Relaxed structures from a DFT study of these cases, among others:
- the (201) surface of NiSi (Pnma)
- the (110) surface of NiSi (Pnma)
- the (100) surface of NiSi (Pnma)
- the (102) surface of NiSi (Pnma)
- the (101) surface of NiSi (Pnma)
- the (001) surface of NiSi (Pnma)
- the (011) surface of NiSi (Pnma)
- the (111) surface of NiSi (Pnma)

They can include metastable forms and reference structures, such as a clean host or a free molecule. Learned potentials proposed many of the starting structures, and made any amorphous part.

A slab (12 Ni and 10 Si atoms), relaxed in rev-vdW-DF2 with the first 4 atoms held:
22
Lattice="3.3636 0 0 0 5.1563 0 0 0 28" pbc="T T F"
Ni 0.841 5.117 12.284
Si 2.523 3.509 12.87
Si 0.841 1.647 13.815
Ni 2.523 0.04 14.401
Ni 0.842 2.42 6.206
Ni 0.842 5.044 6.792
Si 2.523 3.526 7.157
Si 0.841 1.592 8.246
Ni 2.523 0.015 8.811
Ni 2.523 2.615 9.46
Si 0.841 4.216 10.074
Si 2.523 0.934 11.008
Ni 0.841 2.535 11.607
Ni 2.523 2.621 15.079
Si 0.841 4.223 15.677
Si 2.523 0.939 16.611
Ni 0.841 2.541 17.225
Ni 0.841 5.141 17.874
Si 2.523 3.564 18.439
Si 0.842 1.63 19.528
Ni 2.523 0.112 19.893
Ni 2.523 2.735 20.479

A slab (10 Ni and 10 Si atoms), relaxed in rev-vdW-DF2 with the first 4 atoms held:
20
Lattice="3.3636 0 0 0 5.1563 0 0 0 27" pbc="T T F"
Ni 0.841 5.117 11.6
Si 2.523 3.509 12.186
Si 0.841 1.647 13.131
Ni 2.523 0.04 13.717
Ni 0.84 4.913 6.261
Si 2.522 3.448 6.578
Si 0.841 1.665 7.451
Ni 2.522 0.037 8.135
Ni 2.523 2.609 8.794
Si 0.841 4.217 9.377
Si 2.523 0.93 10.322
Ni 0.841 2.539 10.921
Ni 2.523 2.617 14.396
Si 0.841 4.227 14.995
Si 2.523 0.939 15.94
Ni 0.841 2.548 16.523
Ni 0.841 5.119 17.182
Si 2.522 3.492 17.866
Si 0.842 1.708 18.739
Ni 2.523 0.243 19.056

A slab (8 Ni and 10 Si atoms), relaxed in rev-vdW-DF2 with the first 4 atoms held:
18
Lattice="3.3636 0 0 0 5.1563 0 0 0 26" pbc="T T F"
Ni 0.841 5.117 11.015
Si 2.523 3.509 11.6
Si 0.841 1.647 12.546
Ni 2.523 0.04 13.131
Si 2.523 3.336 6.032
Si 0.841 1.654 6.891
Ni 2.523 0.047 7.483
Ni 2.523 2.639 8.284
Si 0.841 4.228 8.768
Si 2.523 0.925 9.742
Ni 0.841 2.544 10.34
Ni 2.523 2.612 13.806
Si 0.841 4.231 14.404
Si 2.522 0.929 15.378
Ni 0.841 2.517 15.863
Ni 0.84 5.109 16.663
Si 2.522 3.502 17.256
Si 0.84 1.82 18.115

A slab (10 Ni and 10 Si atoms), relaxed in rev-vdW-DF2 with the first 4 atoms held:
20
Lattice="3.3636 0 0 0 5.1563 0 0 0 27" pbc="T T F"
Si 2.523 0.931 11.6
Ni 0.841 2.538 12.186
Ni 0.841 5.117 12.87
Si 2.523 3.509 13.455
Si 2.523 0.963 6.149
Ni 0.841 2.469 6.666
Ni 0.841 5.104 7.282
Si 2.523 3.524 7.792
Si 0.841 1.622 8.811
Ni 2.523 0.028 9.392
Ni 2.523 2.615 10.061
Si 0.841 4.22 10.651
Si 0.841 1.642 14.404
Ni 2.523 0.037 14.995
Ni 2.523 2.607 15.663
Si 0.841 4.201 16.244
Si 2.523 0.947 17.264
Ni 0.841 2.527 17.773
Ni 0.841 5.048 18.389
Si 2.523 3.543 18.906

A slab (10 Ni and 12 Si atoms), relaxed in rev-vdW-DF2 with the first 4 atoms held:
22
Lattice="3.3636 0 0 0 5.6004 0 0 0 27" pbc="T T F"
Si 2.523 2.328 11.872
Ni 0.841 1.058 12.843
Ni 2.523 4.542 12.764
Si 0.841 3.273 13.734
Si 0.843 4.894 6.004
Si 2.524 2.405 6.667
Ni 0.843 1.034 7.597
Ni 2.524 4.57 7.627
Si 0.842 3.254 8.543
Si 2.524 0.496 9.285
Ni 2.524 3.862 10.196
Ni 0.842 1.754 10.274
Si 0.842 5.141 11.139
Si 2.523 0.458 14.468
Ni 2.523 3.845 15.333
Ni 0.841 1.737 15.41
Si 0.841 5.103 16.322
Si 2.522 2.344 17.063
Ni 0.841 1.028 17.979
Ni 2.522 4.563 18.009
Si 0.841 3.193 18.941
Si 2.523 0.704 19.603

A slab (10 Ni and 10 Si atoms), relaxed in rev-vdW-DF2 with the first 4 atoms held:
20
Lattice="3.3636 0 0 0 5.6004 0 0 0 26" pbc="T T F"
Si 2.523 2.328 11.156
Ni 2.523 4.542 12.048
Ni 0.841 1.058 12.127
Si 0.841 3.273 13.019
Si 2.525 2.302 6.076
Ni 2.526 4.488 6.916
Ni 0.843 1.017 6.978
Si 0.844 3.294 7.782
Si 2.524 0.464 8.549
Ni 0.842 1.769 9.538
Ni 2.524 3.856 9.485
Si 0.842 5.147 10.417
Si 2.522 0.453 13.758
Ni 2.522 3.831 14.637
Ni 0.84 1.744 14.69
Si 0.84 5.136 15.626
Si 2.521 2.307 16.393
Ni 2.521 4.584 17.197
Ni 0.839 1.113 17.258
Si 0.84 3.299 18.099

A slab (12 Ni and 10 Si atoms), relaxed in rev-vdW-DF2 with the first 6 atoms held:
22
Lattice="3.3636 0 0 0 5.6004 0 0 0 26" pbc="T T F"
Ni 0.841 1.742 11.236
Ni 2.523 3.858 11.156
Si 0.841 5.128 12.127
Si 2.523 2.328 12.843
Ni 2.523 4.542 13.735
Ni 0.841 1.058 13.814
Ni 2.522 3.893 6.075
Ni 0.841 1.84 6.212
Si 0.841 5.205 6.825
Si 2.523 2.316 7.629
Ni 2.523 4.547 8.58
Ni 0.841 1.034 8.687
Si 0.841 3.271 9.52
Si 2.523 0.465 10.265
Si 0.841 3.265 14.706
Si 2.523 0.471 15.45
Ni 2.523 3.833 16.283
Ni 0.841 1.746 16.39
Si 0.841 5.116 17.341
Si 2.523 2.404 18.145
Ni 2.523 4.64 18.759
Ni 0.841 1.093 18.896

A slab (16 Ni and 14 Si atoms), relaxed in rev-vdW-DF2 with the first 8 atoms held:
30
Lattice="3.3636 0 0 0 7.6126 0 0 0 27" pbc="T T F"
Ni 2.523 1.883 11.372
Ni 0.841 5.636 11.431
Si 2.523 7.227 11.576
Si 2.523 4.116 12.217
Si 0.841 2.159 12.946
Si 0.841 6.661 13.587
Ni 2.523 0.64 13.732
Ni 0.841 4.393 13.791
Si 0.842 6.257 6.098
Ni 2.523 0.117 6.249
Ni 0.842 3.982 6.46
Ni 2.523 5.408 7.618
Ni 0.842 1.533 7.672
Si 2.523 3.063 7.659
Si 2.523 0.026 8.442
Si 0.841 5.665 9.152
Si 0.841 2.545 9.759
Ni 2.523 4.11 9.931
Ni 0.841 0.279 10.024
Ni 2.523 5.996 15.139
Ni 0.841 2.166 15.233
Si 2.523 3.731 15.404
Si 2.523 0.61 16.011
Si 0.841 6.249 16.721
Ni 0.842 0.868 17.545
Si 0.841 3.213 17.504
Ni 2.523 4.743 17.492
Ni 2.523 2.294 18.702
Ni 0.842 6.16 18.914
Si 2.524 0.02 19.065

A slab (16 Ni and 12 Si atoms), relaxed in rev-vdW-DF2 with the first 8 atoms held:
28
Lattice="3.3636 0 0 0 7.6126 0 0 0 26" pbc="T T F"
Ni 2.523 1.883 11.227
Ni 0.841 5.636 11.285
Si 2.523 7.227 11.431
Si 2.523 4.116 12.071
Si 0.841 2.159 12.801
Si 0.841 6.661 13.441
Ni 2.523 0.64 13.587
Ni 0.841 4.393 13.645
Ni 2.523 0.117 6.255
Ni 0.841 4.025 6.377
Ni 0.841 1.483 7.503
Si 2.523 3.1 7.508
Ni 2.523 5.48 7.502
Si 2.523 7.611 8.376
Si 0.841 5.642 8.975
Si 0.841 2.535 9.59
Ni 2.523 4.106 9.784
Ni 0.841 0.282 9.909
Ni 2.523 5.993 14.963
Ni 0.841 2.17 15.087
Si 2.523 3.741 15.281
Si 2.523 0.634 15.897
Si 0.841 6.278 16.496
Ni 0.841 0.796 17.37
Si 0.841 3.176 17.364
Ni 2.523 4.793 17.368
Ni 2.523 2.252 18.495
Ni 0.841 6.156 18.617

A slab (16 Ni and 16 Si atoms), relaxed in rev-vdW-DF2 with the first 6 atoms held:
32
Lattice="3.3636 0 0 0 7.6126 0 0 0 27" pbc="T T F"
Si 0.841 2.541 12.008
Ni 0.841 0.272 12.212
Ni 2.523 4.132 12.153
Ni 2.523 1.883 13.587
Ni 0.841 5.636 13.645
Si 2.523 7.227 13.791
Ni 2.523 1.272 6.118
Ni 0.841 5.051 6.17
Si 2.522 6.625 6.152
Si 2.523 3.496 6.723
Si 0.841 1.569 7.534
Si 0.841 6.044 8.191
Ni 0.841 3.764 8.441
Ni 2.523 7.609 8.391
Ni 0.841 1.514 9.844
Ni 2.523 5.38 9.804
Si 2.523 3.109 9.978
Si 2.523 7.609 10.64
Si 0.841 5.65 11.365
Si 2.523 4.118 14.433
Si 0.841 2.159 15.158
Si 0.841 6.659 15.821
Ni 2.523 0.641 15.955
Ni 0.841 4.387 15.994
Ni 0.841 2.158 17.407
Ni 2.523 6.004 17.358
Si 2.523 3.724 17.607
Si 2.523 0.586 18.265
Si 0.841 6.272 19.076
Si 0.841 3.143 19.647
Ni 2.523 4.716 19.628
Ni 0.841 0.883 19.681

A slab (12 Ni and 16 Si atoms), relaxed in rev-vdW-DF2 with the first 6 atoms held:
28
Lattice="3.3636 0 0 0 7.6126 0 0 0 27" pbc="T T F"
Si 0.841 2.541 11.804
Ni 2.523 4.132 11.949
Ni 0.841 0.272 12.008
Ni 2.523 1.883 13.383
Ni 0.841 5.636 13.441
Si 2.523 7.227 13.587
Si 2.523 6.748 5.962
Si 2.523 4.497 6.94
Si 0.841 1.588 7.359
Si 0.841 6.175 7.919
Ni 2.523 0.175 8.173
Ni 0.841 3.762 8.244
Ni 2.523 5.396 9.536
Ni 0.841 1.545 9.665
Si 2.523 3.109 9.81
Si 2.523 7.611 10.428
Si 0.841 5.654 11.135
Si 2.523 4.114 14.256
Si 0.841 2.158 14.963
Si 0.841 6.659 15.581
Ni 2.523 0.611 15.725
Ni 0.841 4.372 15.855
Ni 2.523 6.006 17.146
Ni 0.841 1.98 17.218
Si 2.523 3.593 17.473
Si 2.523 0.567 18.031
Si 0.841 5.272 18.451
Si 0.841 3.02 19.428

A slab (12 Ni and 14 Si atoms), relaxed in rev-vdW-DF2 with the first 6 atoms held:
26
Lattice="3.3636 0 0 0 7.6126 0 0 0 26" pbc="T T F"
Si 0.841 2.541 11.163
Ni 2.523 4.132 11.309
Ni 0.841 0.272 11.367
Ni 2.523 1.883 12.742
Ni 0.841 5.636 12.801
Si 2.523 7.227 12.946
Si 2.52 3.308 5.946
Si 0.839 1.483 6.732
Si 0.839 6.026 7.311
Ni 2.521 7.609 7.534
Ni 0.839 3.773 7.556
Ni 2.521 5.382 8.941
Ni 0.839 1.509 9.041
Si 2.521 3.105 9.122
Si 2.522 7.598 9.784
Si 0.84 5.652 10.51
Si 2.524 4.116 13.6
Si 0.842 2.172 14.326
Si 0.843 6.664 14.988
Ni 2.525 0.649 15.067
Ni 0.843 4.387 15.169
Ni 0.844 2.163 16.577
Ni 2.525 5.999 16.554
Si 2.525 3.746 16.8
Si 2.525 0.675 17.375
Si 0.843 6.464 18.167

A slab (16 Ni and 16 Si atoms), relaxed in rev-vdW-DF2 with the first 8 atoms held:
32
Lattice="3.3636 0 0 0 7.6126 0 0 0 28" pbc="T T F"
Ni 2.523 5.375 12.013
Ni 0.841 1.515 12.071
Si 2.523 3.107 12.217
Si 2.523 7.609 12.857
Si 0.841 5.652 13.587
Si 0.841 2.541 14.227
Ni 0.841 0.272 14.431
Ni 2.523 4.132 14.373
Si 0.841 5.071 6.068
Si 0.842 1.922 6.604
Ni 2.524 3.522 6.806
Ni 0.842 7.246 6.952
Ni 2.524 1.259 8.207
Ni 0.842 4.988 8.362
Si 2.524 6.592 8.368
Si 2.523 3.462 9.052
Si 0.842 1.523 9.774
Si 0.841 6.034 10.446
Ni 2.523 0.008 10.575
Ni 0.841 3.752 10.651
Ni 2.522 1.897 15.793
Ni 0.84 5.64 15.869
Si 2.522 7.228 15.998
Si 2.522 4.126 16.669
Si 0.84 2.188 17.392
Ni 2.522 0.662 18.082
Si 0.84 6.67 18.076
Ni 0.84 4.39 18.236
Ni 2.522 6.017 19.492
Ni 0.839 2.129 19.638
Si 2.521 3.729 19.839
Si 2.521 0.58 20.376

A slab (18 Ni and 18 Si atoms), relaxed in rev-vdW-DF2 with the first 4 atoms held:
36
Lattice="5.1563 0 0 0 5.6004 0 0 0 27" pbc="T T F"
Si 0.931 0.473 12.727
Si 3.509 2.328 12.727
Ni 0.04 3.858 12.727
Ni 2.618 4.542 12.727
Si 0.901 0.391 6.05
Si 3.479 2.404 6.05
Ni 0.061 3.86 6.147
Ni 2.64 4.537 6.147
Ni 2.538 1.072 7.693
Ni 5.116 1.724 7.692
Si 1.63 3.268 7.69
Si 4.209 5.128 7.691
Si 0.932 0.467 9.358
Si 3.51 2.331 9.357
Ni 0.041 3.856 9.394
Ni 2.619 4.542 9.393
Ni 2.535 1.061 11.049
Ni 5.113 1.739 11.049
Si 1.649 3.263 11.055
Si 4.227 5.136 11.054
Ni 2.536 1.062 14.405
Ni 5.114 1.74 14.405
Si 1.651 3.265 14.4
Si 4.229 5.138 14.4
Si 0.934 0.47 16.097
Si 3.512 2.335 16.096
Ni 0.044 3.859 16.062
Ni 2.621 4.545 16.061
Ni 2.541 1.078 17.761
Ni 5.119 1.729 17.763
Si 1.634 3.273 17.764
Si 4.211 5.133 17.764
Ni 0.065 3.865 19.307
Ni 2.644 4.541 19.308
Si 0.906 0.396 19.404
Si 3.483 2.409 19.406

A slab (24 Ni and 20 Si atoms), relaxed in rev-vdW-DF2 with the first 8 atoms held:
44
Lattice="5.1563 0 0 0 6.5328 0 0 0 28" pbc="T T F"
Ni 0.04 0.122 12.119
Ni 2.538 3.389 12.119
Si 4.225 2.076 12.907
Si 3.509 5.343 12.907
Si 1.647 0.486 13.862
Si 0.931 3.753 13.862
Ni 2.618 2.441 14.65
Ni 5.117 5.707 14.65
Ni 5.121 0.682 6.202
Ni 2.613 3.949 6.202
Ni 2.472 0.056 6.522
Ni 0.105 3.323 6.522
Si 3.444 2.016 6.98
Si 4.289 5.283 6.98
Si 0.941 0.37 8.14
Si 1.636 3.637 8.14
Ni 5.097 2.31 8.936
Ni 2.637 5.577 8.936
Ni 2.548 1.73 9.209
Ni 0.03 4.997 9.209
Si 4.225 0.407 10.019
Si 3.509 3.673 10.019
Si 0.943 2.03 10.977
Si 1.635 5.296 10.977
Ni 2.619 0.712 11.774
Ni 5.115 3.978 11.774
Ni 0.041 1.851 14.996
Ni 2.537 5.117 14.996
Si 3.521 0.533 15.793
Si 4.213 3.799 15.793
Si 1.647 2.155 16.751
Si 0.93 5.421 16.751
Ni 5.125 0.832 17.562
Ni 2.607 4.098 17.562
Ni 2.518 0.252 17.834
Ni 0.058 3.518 17.835
Si 3.518 2.191 18.632
Si 4.214 5.458 18.631
Si 0.866 0.547 19.791
Si 1.71 3.814 19.791
Ni 5.049 2.508 20.25
Ni 2.682 5.774 20.25
Ni 2.541 1.881 20.57
Ni 0.034 5.148 20.57

A slab (20 Ni and 20 Si atoms), relaxed in rev-vdW-DF2 with the first 8 atoms held:
40
Lattice="5.1563 0 0 0 6.5328 0 0 0 28" pbc="T T F"
Ni 0.04 0.122 11.767
Ni 2.538 3.389 11.767
Si 4.225 2.076 12.555
Si 3.509 5.343 12.555
Si 1.647 0.486 13.51
Si 0.931 3.753 13.51
Ni 2.618 2.441 14.298
Ni 5.117 5.707 14.298
Ni 2.547 0.025 6.237
Ni 0.032 3.291 6.236
Si 3.426 2.001 6.714
Si 4.309 5.267 6.713
Si 0.873 0.332 7.685
Si 1.704 3.599 7.684
Ni 5.107 2.27 8.553
Ni 2.627 5.536 8.553
Ni 2.528 1.696 8.905
Ni 0.05 4.962 8.906
Si 4.223 0.381 9.663
Si 3.511 3.647 9.663
Si 0.932 2.032 10.619
Si 1.646 5.299 10.619
Ni 2.617 0.713 11.429
Ni 5.118 3.98 11.429
Ni 0.038 1.85 14.637
Ni 2.54 5.116 14.636
Si 3.51 0.531 15.446
Si 4.224 3.797 15.446
Si 1.645 2.182 16.402
Si 0.933 5.448 16.402
Ni 5.106 0.867 17.16
Ni 2.628 4.134 17.16
Ni 2.529 0.293 17.512
Ni 0.049 3.56 17.512
Si 3.452 2.231 18.38
Si 4.282 5.497 18.381
Si 0.849 0.563 19.351
Si 1.732 3.827 19.352
Ni 5.124 2.539 19.829
Ni 2.61 5.804 19.829

A slab (16 Ni and 20 Si atoms), relaxed in rev-vdW-DF2 with the first 8 atoms held:
36
Lattice="5.1563 0 0 0 6.5328 0 0 0 26" pbc="T T F"
Ni 0.04 0.122 10.979
Ni 2.538 3.389 10.979
Si 4.225 2.076 11.767
Si 3.509 5.343 11.767
Si 1.647 0.486 12.722
Si 0.931 3.753 12.722
Ni 2.618 2.441 13.51
Ni 5.117 5.707 13.51
Si 4.126 6.068 5.915
Si 4.013 3.691 6.117
Si 0.909 0.378 7.004
Si 1.746 3.587 7.002
Ni 5.146 2.369 7.748
Ni 2.641 5.613 7.718
Ni 0.029 4.967 8.028
Ni 2.52 1.676 8.098
Si 4.245 0.421 8.86
Si 3.503 3.629 8.888
Si 0.958 2.022 9.841
Si 1.634 5.295 9.804
Ni 2.63 0.692 10.634
Ni 5.113 3.977 10.609
Ni 0.052 1.871 13.854
Ni 2.535 5.119 13.879
Si 3.536 0.54 14.648
Si 4.212 3.801 14.684
Si 1.667 2.141 15.628
Si 0.925 5.467 15.601
Ni 5.098 0.887 16.391
Ni 2.607 4.128 16.461
Ni 2.568 0.192 16.74
Ni 0.064 3.482 16.77
Si 3.487 2.185 17.484
Si 4.324 5.507 17.486
Si 1.433 5.402 18.372
Si 1.548 3.026 18.575

A slab (20 Ni and 20 Si atoms), relaxed in rev-vdW-DF2 with the first 8 atoms held:
40
Lattice="5.1563 0 0 0 6.5328 0 0 0 27" pbc="T T F"
Si 0.931 2.021 11.767
Si 1.647 5.287 11.767
Ni 2.618 0.709 12.555
Ni 5.117 3.975 12.555
Ni 0.04 0.122 12.907
Ni 2.538 3.389 12.907
Si 4.225 2.076 13.695
Si 3.509 5.343 13.695
Si 1.689 2.128 6.132
Si 0.888 5.394 6.132
Ni 0.001 0.818 6.938
Ni 2.575 4.085 6.938
Ni 2.514 0.177 7.163
Ni 0.063 3.444 7.163
Si 3.517 2.123 7.872
Si 4.216 5.39 7.872
Si 0.965 0.361 8.921
Si 1.612 3.628 8.921
Ni 5.108 2.299 9.689
Ni 2.626 5.565 9.689
Ni 2.549 1.725 10.015
Ni 0.029 4.991 10.015
Si 4.218 0.399 10.808
Si 3.516 3.666 10.808
Si 1.64 0.433 14.654
Si 0.938 3.699 14.654
Ni 2.607 2.374 15.448
Ni 5.127 5.64 15.448
Ni 0.048 1.8 15.774
Ni 2.53 5.066 15.774
Si 3.544 0.471 16.542
Si 4.191 3.738 16.542
Si 1.639 1.976 17.591
Si 0.939 5.243 17.59
Ni 5.093 0.656 18.299
Ni 2.641 3.922 18.299
Ni 2.58 0.014 18.525
Ni 5.154 3.281 18.524
Si 3.466 1.972 19.331
Si 4.268 5.238 19.331

A slab (20 Ni and 18 Si atoms), relaxed in rev-vdW-DF2 with the first 8 atoms held:
38
Lattice="5.6004 0 0 0 6.1564 0 0 0 26" pbc="T T F"
Si 2.328 2.574 11.147
Ni 4.542 3.321 11.634
Ni 1.742 0.309 11.678
Si 5.128 1.056 12.165
Si 0.473 4.734 12.556
Ni 3.858 5.481 13.043
Ni 1.058 2.469 13.086
Si 3.273 3.215 13.573
Ni 4.562 0.433 6.299
Ni 1.722 3.721 6.368
Si 5.177 4.442 6.498
Si 0.399 2.03 6.864
Ni 3.879 2.824 7.533
Ni 1.036 6.017 7.54
Si 3.155 0.623 7.935
Si 2.378 4.354 8.387
Ni 1.722 2.116 8.877
Ni 4.542 5.085 8.864
Si 5.169 2.855 9.361
Si 0.461 0.381 9.736
Ni 3.851 1.155 10.207
Ni 1.064 4.289 10.304
Si 3.27 5.057 10.77
Si 2.33 0.733 13.95
Ni 4.537 1.501 14.417
Ni 1.749 4.635 14.514
Si 5.14 5.409 14.985
Si 0.43 2.934 15.359
Ni 3.878 3.674 15.844
Ni 1.058 0.705 15.857
Si 3.222 1.436 16.333
Si 2.444 5.167 16.785
Ni 1.72 2.966 17.187
Ni 4.564 5.929 17.18
Si 5.201 3.76 17.857
Si 0.422 1.348 18.223
Ni 3.878 2.069 18.352
Ni 1.038 5.357 18.421

A slab (18 Ni and 20 Si atoms), relaxed in rev-vdW-DF2 with the first 8 atoms held:
38
Lattice="5.6004 0 0 0 6.1564 0 0 0 27" pbc="T T F"
Ni 1.058 4.306 11.147
Si 3.273 5.053 11.634
Si 2.328 2.574 12.025
Ni 4.542 3.321 12.512
Ni 1.742 0.309 12.556
Si 5.128 1.056 13.043
Si 0.473 4.734 13.434
Ni 3.858 5.481 13.921
Si 2.738 5.65 6.241
Si 2.574 1.852 6.503
Ni 1.67 3.851 7.026
Ni 4.512 0.663 7.125
Si 5.115 4.669 7.357
Si 0.364 2.202 7.807
Ni 1.126 0.003 8.222
Ni 3.815 2.945 8.294
Si 3.222 0.678 8.917
Si 2.309 4.418 9.19
Ni 4.557 5.124 9.688
Ni 1.721 2.16 9.756
Si 5.125 2.887 10.224
Si 0.488 0.392 10.57
Ni 3.86 1.165 11.115
Ni 1.06 2.466 13.953
Si 3.288 3.238 14.498
Si 2.325 0.743 14.844
Ni 4.522 1.471 15.313
Ni 1.757 4.663 15.381
Si 5.109 5.369 15.878
Si 0.422 2.953 16.151
Ni 1.015 0.685 16.775
Ni 3.926 3.627 16.846
Si 3.164 1.428 17.261
Si 2.314 5.118 17.711
Ni 1.712 2.967 17.943
Ni 4.47 5.936 18.042
Si 5.374 1.779 18.565
Si 5.538 4.137 18.827

A slab (18 Ni and 18 Si atoms), relaxed in rev-vdW-DF2 with the first 8 atoms held:
36
Lattice="5.6004 0 0 0 6.1564 0 0 0 26" pbc="T T F"
Ni 1.058 4.306 10.756
Si 3.273 5.053 11.243
Si 2.328 2.574 11.634
Ni 4.542 3.321 12.121
Ni 1.742 0.309 12.165
Si 5.128 1.056 12.652
Si 0.473 4.734 13.043
Ni 3.858 5.481 13.53
Si 2.851 5.456 6.205
Ni 4.609 0.47 6.743
Ni 1.692 3.732 6.824
Si 5.203 4.491 7.028
Si 0.378 2.061 7.39
Ni 3.85 2.894 7.977
Ni 1.084 6.037 8.006
Si 3.214 0.708 8.423
Si 2.386 4.371 8.877
Ni 1.724 2.149 9.346
Ni 4.556 5.129 9.323
Si 5.144 2.865 9.831
Si 0.474 0.414 10.218
Ni 3.849 1.147 10.719
Ni 1.048 2.483 13.567
Si 3.274 3.217 14.068
Si 2.343 0.765 14.455
Ni 4.524 1.482 14.94
Ni 1.756 4.658 14.963
Si 5.187 5.417 15.409
Si 0.414 2.923 15.863
Ni 1.05 0.738 16.309
Ni 3.885 3.751 16.28
Si 3.178 1.571 16.896
Si 2.404 5.297 17.257
Ni 1.809 3.161 17.542
Ni 4.493 6.056 17.462
Si 0.051 4.33 18.08

A slab (22 Ni and 24 Si atoms), relaxed in rev-vdW-DF2 with the first 10 atoms held:
46
Lattice="6.1564 0 0 -1.8377 6.2691 0 0 0 27" pbc="T T F"
Si 4.412 3.194 11.383
Si 0.734 2.174 11.458
Ni 2.147 3.955 11.594
Si 0.415 5.484 11.808
Ni 4.306 5.199 12.544
Ni 5.159 1.434 12.813
Si 2.894 1.15 13.55
Ni 1.162 2.678 13.764
Si 2.574 4.46 13.899
Si 5.053 3.44 13.975
Si 0.14 3.72 6.083
Si 1.92 0.709 6.312
Ni -1.496 5.311 6.363
Si 2.502 6.15 6.379
Ni -0.334 1.553 6.615
Si 3.96 3.035 6.697
Ni 1.801 2.724 7.468
Ni 0.83 5.219 7.777
Si 4.711 4.895 8.55
Ni 4.817 0.181 8.753
Si 0.072 1.97 8.846
Si 2.538 0.952 8.908
Ni 3.96 2.716 9.103
Si 2.235 4.248 9.259
Ni -0.016 3.954 10.057
Ni 0.84 0.182 10.297
Si 2.893 6.152 11.035
Ni 2.993 1.408 11.24
Ni 0.316 5.226 14.118
Si 0.416 0.482 14.323
Ni 4.306 0.183 15.061
Ni 3.325 2.68 15.301
Si 1.073 2.387 16.098
Ni -0.652 3.919 16.255
Si 0.769 5.683 16.45
Si 3.236 4.664 16.513
Ni 0.329 0.185 16.605
Si 4.753 1.74 16.808
Ni 2.478 1.416 17.58
Ni 1.507 3.911 17.89
Si -0.652 3.6 18.661
Ni 3.641 5.082 18.744
Si 0.806 0.486 18.979
Ni 4.803 1.324 18.995
Si 1.388 5.926 19.046
Si 3.167 2.916 19.275

A slab (22 Ni and 22 Si atoms), relaxed in rev-vdW-DF2 with the first 10 atoms held:
44
Lattice="6.1564 0 0 -1.8377 6.2691 0 0 0 26" pbc="T T F"
Si 0.734 2.174 11.244
Si 4.412 3.194 11.169
Ni 2.147 3.955 11.38
Si 0.415 5.484 11.594
Ni 4.306 5.199 12.33
Ni 5.159 1.434 12.599
Si 2.894 1.15 13.336
Ni 1.162 2.678 13.55
Si 2.574 4.46 13.685
Si 5.053 3.44 13.761
Ni -1.466 5.17 6.119
Si 1.78 0.709 6.197
Si 2.564 5.788 6.298
Ni 5.702 1.374 6.422
Si 4.051 2.978 6.531
Ni 1.836 2.689 7.3
Ni 0.78 5.25 7.577
Si 4.679 4.904 8.312
Ni 4.776 0.202 8.602
Si 0.029 1.992 8.566
Si 2.52 0.97 8.695
Ni 3.936 2.735 8.931
Si 2.201 4.251 9.035
Ni -0.032 3.954 9.816
Ni 0.831 0.19 10.083
Si 2.894 6.149 10.844
Ni 2.992 1.403 11.026
Ni 0.316 5.23 13.904
Si 0.416 0.484 14.086
Ni 4.315 0.174 14.847
Ni 3.342 2.68 15.114
Si 1.109 2.383 15.894
Ni -0.627 3.899 15.998
Si 0.789 5.664 16.235
Ni 0.372 0.162 16.327
Si 3.281 4.642 16.363
Si 4.787 1.729 16.618
Ni 2.53 1.384 17.352
Ni 1.474 3.945 17.63
Si -0.741 3.655 18.399
Ni 3.765 5.26 18.507
Si 0.745 0.847 18.632
Si 1.53 5.924 18.732
Ni 4.775 1.464 18.81

A slab (20 Ni and 22 Si atoms), relaxed in rev-vdW-DF2 with the first 10 atoms held:
42
Lattice="6.1564 0 0 -1.8377 6.2691 0 0 0 26" pbc="T T F"
Si 4.412 3.194 11.033
Si 0.734 2.174 11.109
Ni 2.147 3.955 11.244
Si 0.415 5.484 11.458
Ni 4.306 5.199 12.195
Ni 5.159 1.434 12.464
Si 2.894 1.15 13.201
Ni 1.162 2.678 13.415
Si 5.053 3.44 13.626
Si 2.574 4.46 13.55
Si 1.371 0.702 6.305
Si 2.838 5.556 6.315
Ni 5.438 1.486 6.412
Si 3.791 3.201 6.364
Ni 1.662 2.8 7.259
Ni 0.744 5.361 7.477
Si 4.697 4.912 8.031
Ni 4.755 0.192 8.49
Si -0.005 1.95 8.54
Si 2.524 1.04 8.579
Ni 3.944 2.759 8.756
Si 2.201 4.295 8.936
Ni -0.036 3.961 9.649
Ni 0.832 0.18 9.942
Si 2.894 6.15 10.723
Ni 2.988 1.412 10.899
Ni 0.321 5.221 13.759
Si 0.414 0.483 13.936
Ni 4.314 0.185 14.717
Ni 3.344 2.673 15.01
Si 1.108 2.339 15.723
Ni -0.635 3.875 15.903
Si 3.314 4.684 16.119
Si 0.784 5.594 16.08
Ni 0.391 0.173 16.169
Si 4.768 1.722 16.628
Ni 2.565 1.272 17.182
Ni 1.646 3.834 17.4
Ni 4.026 5.147 18.247
Si 0.471 1.078 18.344
Si -0.483 3.432 18.295
Si 1.937 5.932 18.353

A slab (20 Ni and 18 Si atoms), relaxed in rev-vdW-DF2 with the first 10 atoms held:
38
Lattice="6.1564 0 0 -1.8377 6.2691 0 0 0 26" pbc="T T F"
Si 4.412 3.194 10.823
Si 0.734 2.174 10.898
Ni 2.147 3.955 11.033
Si 0.415 5.484 11.248
Ni 4.306 5.199 11.984
Ni 5.159 1.434 12.253
Si 2.894 1.15 12.99
Ni 1.162 2.678 13.204
Si 2.574 4.46 13.339
Si 5.053 3.44 13.415
Si 4.062 1.216 6.407
Ni 0.307 0.572 6.501
Ni 2.073 2.384 7.004
Ni 0.784 5.464 7.274
Si -1.399 4.938 7.814
Si 0.122 1.997 8.2
Ni 4.84 0.122 8.291
Ni 4.079 2.779 8.518
Si 2.21 4.184 8.546
Si 2.638 0.943 8.563
Ni -0.013 3.97 9.448
Ni 0.817 0.19 9.767
Si 2.871 6.129 10.506
Ni 2.989 1.437 10.745
Ni 0.32 5.197 13.493
Si 0.438 0.505 13.731
Ni 4.33 0.174 14.47
Ni 3.322 2.664 14.789
Si 1.099 2.45 15.69
Ni -0.77 3.855 15.72
Si 0.672 5.69 15.674
Ni 0.307 0.242 15.946
Si 3.187 4.637 16.037
Si 4.708 1.694 16.424
Ni 2.524 1.17 16.962
Ni 1.237 4.248 17.234
Ni 3.004 6.061 17.736
Si -0.752 5.417 17.83
